Relaxed crystal structures

OsPt3Si4 (Pm), relaxed in r2SCAN:
{"group": "Pm", "cell": {"a": 5.473, "b": 3.56, "c": 6.076, "beta": 90.49}, "sites": [["Os", "1a", 0, 0, 0], ["Pt", "1a", 0.4995, 0, 0.1029], ["Pt", "1b", 0.4917, 0.5, 0.5053], ["Pt", "1b", 0.9929, 0.5, 0.602], ["Si", "1a", 0.3153, 0, 0.7278], ["Si", "1a", 0.8316, 0, 0.3705], ["Si", "1b", 0.1689, 0.5, 0.2178], ["Si", "1b", 0.6973, 0.5, 0.8929]]}

K3AuSi4 (Pmmn), relaxed in r2SCAN:
{"group": "Pmmn", "origin": 2, "cell": {"a": 6.682, "b": 11.849, "c": 5.902}, "sites": [["K", "2a", 0.25, 0.25, 0.0748], ["K", "4e", 0.25, 0.0182, 0.6632], ["Au", "2b", 0.25, 0.75, 0.8092], ["Si", "4e", 0.25, 0.6416, 0.1744], ["Si", "4f", 0.5597, 0.25, 0.56]]}

Rb3AuSi4 (Pmmn), relaxed in r2SCAN:
{"group": "Pmmn", "origin": 2, "cell": {"a": 6.947, "b": 12.429, "c": 5.93}, "sites": [["Rb", "2a", 0.25, 0.25, 0.0691], ["Rb", "4e", 0.25, 0.0189, 0.6602], ["Au", "2b", 0.25, 0.75, 0.8066], ["Si", "4e", 0.25, 0.6468, 0.1723], ["Si", "4f", 0.5671, 0.25, 0.5623]]}

Rb3AgSi4 (Pmmn), relaxed in r2SCAN:
{"group": "Pmmn", "origin": 2, "cell": {"a": 6.913, "b": 12.326, "c": 6.055}, "sites": [["Rb", "2a", 0.25, 0.25, 0.072], ["Rb", "4e", 0.25, 0.0186, 0.6622], ["Ag", "2b", 0.25, 0.75, 0.807], ["Si", "4e", 0.25, 0.6464, 0.1752], ["Si", "4f", 0.5674, 0.25, 0.5649]]}
